Relaxed surfaces of MnAl3Ca2 (R-3m)

Miller indices refer to the conventional cell with roughly a = 5.7 Å, c = 13.5 Å. A slab's termination, or an adsorbate's site, needn't be the most stable one. Unless it was free, the lattice is the bulk crystal's, which may come from another functional.

A (10-11) slab (18 Al, 12 Ca and 6 Mn atoms, net moment 1.1 μB), relaxed in r2SCAN:
36
Lattice="5.7151 0 0 0 9.4836 0 0 0 28.9405" pbc="T T F"
Al 2.858 3.132 7.696
Ca 0 4.609 7.983
Ca 2.858 9.479 8.023
Al 1.413 2.323 9.819
Al 4.302 2.323 9.819
Mn 2.858 4.758 9.801
Al 1.405 7.091 9.78
Al 4.31 7.091 9.78
Mn 0 9.438 9.894
Ca 0 4.687 11.52
Ca 2.858 9.409 11.537
Al 0 1.531 12.15
Al 2.858 6.248 12.133
Ca 2.858 3.072 12.741
Ca 0 7.803 12.759
Al 1.431 0.647 14.487
Al 4.284 0.647 14.487
Mn 0 3.02 14.47
Al 1.431 5.392 14.454
Al 4.284 5.392 14.454
Mn 2.858 7.762 14.47
Ca 2.858 2.967 16.2
Ca 0 7.72 16.181
Al 0 4.509 16.791
Al 2.858 9.275 16.808
Ca 0 1.353 17.42
Ca 2.858 6.114 17.403
Mn 0 6.086 19.046
Mn 2.858 1.282 19.139
Al 1.413 3.716 19.122
Al 4.302 3.716 19.122
Al 1.405 8.432 19.16
Al 4.31 8.432 19.16
Ca 2.858 6.044 20.917
Ca 0 1.431 20.958
Al 2.858 2.907 21.245

A (10-11) slab (18 Al, 12 Ca and 6 Mn atoms), relaxed in r2SCAN with the first 12 atoms held:
36
Lattice="5.7151 0 0 0 9.4836 0 0 0 28.3612" pbc="T T F"
Al 0 4.53 12.15
Al 2.858 9.271 12.15
Ca 0 1.349 12.73
Ca 2.858 6.091 12.73
Mn 2.858 1.298 14.47
Al 1.429 3.669 14.47
Al 4.286 3.669 14.47
Mn 0 6.04 14.47
Al 1.429 8.41 14.47
Al 4.286 8.41 14.47
Ca 0 1.247 16.211
Ca 2.858 5.988 16.211
Al 0 1.372 7.728
Al 2.858 6.114 7.728
Ca 2.858 2.915 7.86
Ca 0 7.657 7.86
Al 1.457 0.605 9.816
Al 4.258 0.605 9.816
Al 1.4 5.347 9.816
Al 4.315 5.347 9.816
Mn 0 2.986 9.851
Mn 2.858 7.727 9.851
Ca 2.858 2.953 11.534
Ca 0 7.695 11.534
Al 2.858 2.807 16.792
Al 0 7.549 16.792
Ca 0 4.384 17.413
Ca 2.858 9.125 17.413
Mn 2.858 4.318 19.083
Mn 0 9.06 19.083
Al 1.41 1.976 19.152
Al 4.306 1.976 19.152
Al 1.448 6.718 19.152
Al 4.267 6.718 19.152
Ca 0 4.355 20.81
Ca 2.858 9.096 20.81

A (11-23) slab (30 Al, 20 Ca and 10 Mn atoms, net moment 0.7 μB), relaxed in r2SCAN:
60
Lattice="9.8988 0 0 3.2996 10.5694 0 0 0 27.0389" pbc="T T F"
Al 3.17 6.471 7.81
Ca 8.287 7.815 8.244
Ca 6.622 2.528 8.28
Al 10.724 5.68 8.738
Al 4.162 0.367 8.787
Al 9.012 0.423 8.81
Al 5.617 5.743 8.752
Mn 11.565 8.381 8.813
Ca 4.867 8.905 8.781
Mn 9.776 3.094 8.937
Ca 3.175 3.447 8.855
Al 8.145 4.984 9.813
Al 9.871 10.245 9.861
Ca 1.649 1.043 10.845
Ca 3.304 6.345 10.911
Al 5.717 4.177 11.022
Mn 4.944 1.56 11.115
Mn 6.578 6.848 11.071
Al 7.421 9.471 11.052
Al 12.401 9.501 11.146
Al 10.749 4.185 11.152
Ca 8.203 2.027 11.434
Ca 9.877 7.288 11.368
Al 3.305 3.408 12.326
Al 4.961 8.703 12.315
Ca 8.233 4.828 13.185
Ca 9.893 10.103 13.21
Mn 0 0 13.519
Al 0.831 2.626 13.526
Al 5.773 2.631 13.55
Mn 1.65 5.285 13.519
Al 7.426 7.938 13.489
Al 12.367 7.943 13.513
Ca 3.305 0.466 13.829
Ca 4.965 5.742 13.854
Al 8.238 1.866 14.724
Al 9.894 7.162 14.713
Ca 4.996 8.542 15.604
Ca 3.322 3.282 15.671
Al 0.797 1.069 15.893
Al 2.45 6.385 15.887
Mn 8.255 9.01 15.924
Al 5.778 1.098 15.987
Mn 6.62 3.722 15.968
Al 7.482 6.392 16.016
Ca 9.895 4.225 16.128
Ca 11.549 9.527 16.194
Al 3.328 0.324 17.178
Al 5.053 5.586 17.226
Mn 3.422 7.476 18.101
Mn 1.633 2.188 18.226
Ca 10.024 7.122 18.184
Al 4.187 10.146 18.228
Ca 8.331 1.664 18.258
Al 7.582 4.826 18.287
Al 2.474 4.889 18.301
Al 9.036 10.203 18.252
Ca 4.911 2.754 18.795
Ca 6.577 8.041 18.758
Al 10.029 4.099 19.229

A (02-21) slab (36 Al, 24 Ca and 12 Mn atoms, net moment 2.2 μB), relaxed in r2SCAN:
72
Lattice="9.4836 0 0 -3.4441 10.8989 0 0 0 29.619" pbc="T T F"
Mn 4.64 1.475 7.853
Ca 0.175 0.062 8.287
Ca -1.626 5.475 8.33
Al 7.088 2.236 8.695
Al 2.314 2.368 8.761
Al 5.505 7.745 8.811
Al -0.175 10.302 8.77
Ca 4.578 4.536 8.886
Al 1.38 4.977 8.943
Al 0.561 7.625 8.939
Ca 2.933 9.839 8.881
Mn -0.07 2.962 9.912
Mn -1.716 8.469 9.975
Ca 4.802 1.521 10.906
Ca 3.093 6.974 10.879
Al 7.963 0.996 11.087
Al 7.078 3.753 11.085
Al 6.253 6.449 11.09
Al 5.389 9.232 11.091
Al 2.388 3.784 11.168
Al 0.698 9.183 11.186
Ca 1.668 0.538 11.419
Ca -0.098 5.959 11.525
Mn 4.757 4.502 12.392
Mn 3.045 9.953 12.382
Ca 0.047 3.005 13.278
Ca -1.659 8.475 13.29
Al 3.233 2.527 13.601
Al 2.372 5.241 13.601
Al 7.104 5.242 13.588
Al 1.518 7.978 13.599
Al 0.661 10.69 13.597
Al 5.401 10.698 13.566
Ca 6.42 2.029 13.889
Ca 4.701 7.48 13.885
Mn 1.722 0.544 14.81
Mn 0 5.994 14.81
Ca 4.782 4.507 15.734
Ca 3.064 9.958 15.73
Al 8.822 1.297 16.022
Al 7.965 4.009 16.02
Al 2.379 6.745 16.031
Al 7.111 6.746 16.018
Al 6.251 9.461 16.018
Al 4.082 1.289 16.053
Ca 1.659 3.512 16.329
Ca -0.047 8.983 16.341
Mn 6.439 2.034 17.237
Mn 4.727 7.485 17.227
Ca 0.098 6.028 18.094
Ca 1.776 0.55 18.2
Al -0.698 2.805 18.433
Al 4.965 0.093 18.532
Al 4.094 2.756 18.528
Al 3.23 5.538 18.529
Al -2.388 8.203 18.451
Al 2.406 8.234 18.534
Ca 6.391 5.013 18.74
Ca 4.681 10.466 18.713
Mn 1.716 3.518 19.644
Mn 0.07 9.026 19.707
Ca 6.551 2.148 20.738
Al -0.561 4.363 20.68
Al -1.38 7.011 20.676
Ca 4.906 7.451 20.733
Al 0.175 1.685 20.849
Al 3.979 4.242 20.808
Al -2.314 9.619 20.858
Al 2.396 9.751 20.924
Ca 3.269 1.027 21.332
Ca 1.626 6.512 21.289
Mn 4.843 10.512 21.766

A (01-12) slab (18 Al, 12 Ca and 6 Mn atoms), relaxed in r2SCAN with the first 12 atoms held:
36
Lattice="5.7151 0 0 0 11.0725 0 0 0 25.9505" pbc="T T F"
Ca 2.858 1.794 11.484
Ca 2.858 7.331 11.484
Al 1.429 4.606 12.479
Al 4.286 4.606 12.479
Al 1.429 10.143 12.479
Al 4.286 10.143 12.479
Ca 0 1.882 13.474
Ca 0 7.418 13.474
Al 2.858 0.545 14.466
Mn 2.858 3.313 14.466
Al 2.858 6.081 14.466
Mn 2.858 8.85 14.466
Ca 0 4.465 7.483
Ca 0 10.002 7.483
Al 1.44 1.678 8.524
Al 4.275 1.678 8.524
Al 1.44 7.214 8.524
Al 4.275 7.214 8.524
Ca 2.858 4.497 9.526
Ca 2.858 10.033 9.526
Al 0 3.141 10.437
Al 0 8.677 10.437
Mn 0 0.334 10.497
Mn 0 5.87 10.497
Ca 0 4.742 15.437
Ca 0 10.278 15.437
Al 1.48 2.018 16.423
Al 4.235 2.018 16.423
Al 1.48 7.554 16.423
Al 4.235 7.554 16.423
Ca 2.858 4.741 17.655
Ca 2.858 10.278 17.655
Mn 0 0.695 18.212
Mn 0 6.232 18.212
Al 0 3.381 18.28
Al 0 8.918 18.28

A (21-31) slab (36 Al, 24 Ca and 12 Mn atoms, net moment 0.3 μB), relaxed in r2SCAN:
72
Lattice="11.0725 0 0 -2.223 12.2605 0 0 0 26.1354" pbc="T T F"
Al -0.87 9.657 7.659
Ca 4.448 4.687 7.799
Ca 9.997 4.671 7.8
Al 3.163 7.567 8.514
Al 8.696 7.607 8.478
Al 4.229 1.621 8.614
Al 9.709 1.638 8.619
Mn 0.434 7.587 8.56
Mn 5.896 7.599 8.598
Ca 1.928 10.512 8.869
Ca 7.45 10.56 8.934
Ca 1.423 0.36 9.314
Al 1.698 5.41 9.427
Al 7.258 5.437 9.365
Ca 6.967 0.41 9.454
Al 4.602 9.33 10.207
Al 0.165 3.188 10.311
Mn 2.947 3.227 10.323
Al 5.701 3.203 10.32
Mn 8.47 3.246 10.341
Al -0.922 9.322 10.329
Ca -1.054 6.055 11.014
Ca 4.481 6.053 11.047
Al 4.227 0.901 11.179
Al 9.779 0.887 11.169
Ca 1.81 8.031 11.485
Ca 7.334 8.04 11.473
Al 0.546 10.93 12.045
Mn 3.321 10.913 12.056
Al 6.081 10.926 12.056
Mn 8.85 10.912 12.119
Al 1.651 4.792 12.217
Al 7.192 4.808 12.202
Ca 1.516 1.546 12.768
Ca 7.058 1.553 12.788
Al -0.942 8.655 13.062
Al 4.619 8.671 13.073
Ca 9.914 3.512 13.348
Ca 4.383 3.52 13.367
Al 4.249 0.274 13.919
Al 9.78 0.257 13.933
Mn 5.899 6.415 14.016
Mn 0.355 6.413 14.079
Al 3.13 6.397 14.09
Al 8.668 6.401 14.079
Ca 1.867 9.295 14.651
Ca 7.415 9.286 14.663
Al 1.672 4.165 14.957
Al 7.193 4.179 14.966
Ca -0.804 11.274 15.089
Ca 4.731 11.272 15.121
Mn 2.953 1.838 15.813
Mn 8.502 1.82 15.795
Al 0.199 1.862 15.815
Al 5.735 1.877 15.825
Al 4.599 8.004 15.807
Al -0.926 7.996 15.928
Ca 10.005 4.656 16.681
Al 1.979 11.916 16.709
Ca 4.476 4.706 16.821
Al 7.491 11.889 16.77
Ca 7.299 6.766 17.201
Ca 1.749 6.814 17.266
Al 1.671 3.444 17.522
Al 7.263 3.428 17.516
Mn 8.853 9.727 17.537
Mn 3.242 9.739 17.576
Al 0.514 9.759 17.621
Al 6.053 9.719 17.657
Ca 1.452 0.378 18.336
Ca 6.975 0.395 18.336
Al 4.547 7.669 18.477

A (20-25) slab (36 Al, 24 Ca and 12 Mn atoms, net moment 0.9 μB), relaxed in r2SCAN:
72
Lattice="11.4302 0 0 2.8575 12.1284 0 0 0 25.9049" pbc="T T F"
Mn 11.43 0.384 7.635
Ca 5.723 5.128 7.719
Ca 11.423 5.112 7.698
Al 1.583 2.325 8.44
Al 9.847 2.32 8.443
Al 5.735 8.171 8.547
Al 11.412 8.158 8.548
Al 4.317 2.336 8.582
Al 7.113 2.326 8.584
Ca 5.718 11.453 8.843
Ca 11.431 11.446 8.851
Ca 2.859 9.327 9.265
Ca 8.572 9.265 9.362
Mn 2.859 4.42 9.48
Mn 8.571 4.411 9.488
Al 5.714 0.543 10.149
Al 11.431 0.52 10.236
Al 4.299 6.577 10.224
Al 7.127 6.553 10.246
Al 10.024 6.55 10.249
Al 12.842 6.573 10.227
Ca 11.431 3.666 10.908
Ca 5.713 3.72 11.012
Mn 5.716 8.761 11.127
Mn 11.429 8.765 11.13
Ca 2.865 1.714 11.396
Ca 8.565 1.711 11.399
Al 12.862 10.949 11.937
Al 4.286 10.95 11.934
Al 7.155 10.953 11.889
Al 9.988 10.951 11.893
Al 2.844 4.898 12.121
Al 8.586 4.891 12.124
Ca 8.577 8.034 12.674
Ca 2.853 8.059 12.671
Mn 5.715 1.015 12.952
Mn 11.43 1.015 12.952
Ca 5.711 6.124 13.231
Ca 11.435 6.099 13.234
Al 5.702 9.267 13.781
Al 11.443 9.26 13.784
Al 1.425 3.209 13.968
Al 4.299 3.207 14.011
Al 7.132 3.205 14.016
Al 10.001 3.208 13.971
Ca 2.865 0.319 14.506
Ca 8.565 0.316 14.509
Mn 2.858 5.393 14.775
Mn 8.572 5.397 14.778
Ca 8.574 10.438 14.892
Ca 2.856 10.492 14.997
Al 11.429 1.509 15.669
Al 4.264 7.608 15.656
Al 7.16 7.605 15.659
Al 9.988 7.581 15.681
Al 12.876 7.585 15.677
Al 5.716 1.487 15.756
Mn 5.716 9.747 16.417
Mn 11.429 9.738 16.425
Ca 5.715 4.893 16.543
Ca 11.428 4.831 16.64
Ca 2.857 2.712 17.054
Ca 8.569 2.705 17.062
Al 7.175 11.832 17.321
Al 9.971 11.822 17.323
Al 2.876 5.999 17.357
Al 8.552 5.987 17.358
Al 4.441 11.838 17.462
Al 12.705 11.832 17.465
Ca 2.865 9.046 18.207
Ca 8.564 9.03 18.186
Mn 11.43 1.645 18.27

A (01-15) slab (30 Al, 20 Ca and 10 Mn atoms, net moment 1.1 μB), relaxed in r2SCAN:
60
Lattice="5.7151 0 0 0 18.7413 0 0 0 26.7603" pbc="T T F"
Al 2.858 15.686 7.823
Ca 0 11.386 8.205
Ca 2.858 1.892 8.27
Mn 0 3.566 8.794
Ca 2.858 5.535 8.76
Al 1.423 8.488 8.753
Al 4.292 8.488 8.753
Mn 2.858 13.193 8.834
Ca 0 14.914 8.883
Al 1.45 17.708 8.853
Al 4.265 17.708 8.853
Al 2.858 10.612 9.698
Al 0 1.092 9.809
Ca 0 6.325 10.665
Ca 2.858 15.697 10.913
Al 1.464 3.374 10.994
Al 4.251 3.374 10.994
Mn 2.858 8.014 10.996
Al 1.393 12.782 11.018
Al 4.322 12.782 11.018
Mn 0 17.428 11.175
Ca 0 9.818 11.282
Ca 2.858 0.42 11.367
Al 2.858 5.53 12.139
Al 0 14.922 12.274
Ca 2.858 10.72 13.007
Ca 0 1.34 13.105
Al 1.432 7.723 13.302
Al 4.283 7.723 13.302
Mn 2.858 3.044 13.38
Mn 0 12.414 13.38
Al 1.432 17.106 13.459
Al 4.283 17.106 13.459
Ca 0 4.747 13.655
Ca 2.858 14.109 13.753
Al 0 9.906 14.486
Al 2.858 0.557 14.622
Ca 2.858 5.667 15.393
Ca 0 15.011 15.479
Mn 0 7.401 15.585
Al 1.393 12.046 15.742
Al 4.322 12.046 15.742
Al 1.464 2.714 15.766
Al 4.251 2.714 15.766
Ca 2.858 9.132 15.847
Mn 2.858 16.814 15.764
Ca 0 18.503 16.095
Al 0 4.996 16.952
Al 2.858 14.217 17.063
Al 1.45 7.12 17.908
Al 4.265 7.12 17.908
Ca 0 9.915 17.877
Mn 2.858 11.635 17.926
Ca 2.858 0.552 18
Mn 0 2.522 17.967
Al 1.423 16.34 18.007
Al 4.292 16.34 18.007
Ca 2.858 4.195 18.49
Ca 0 13.443 18.555
Al 2.858 9.142 18.937
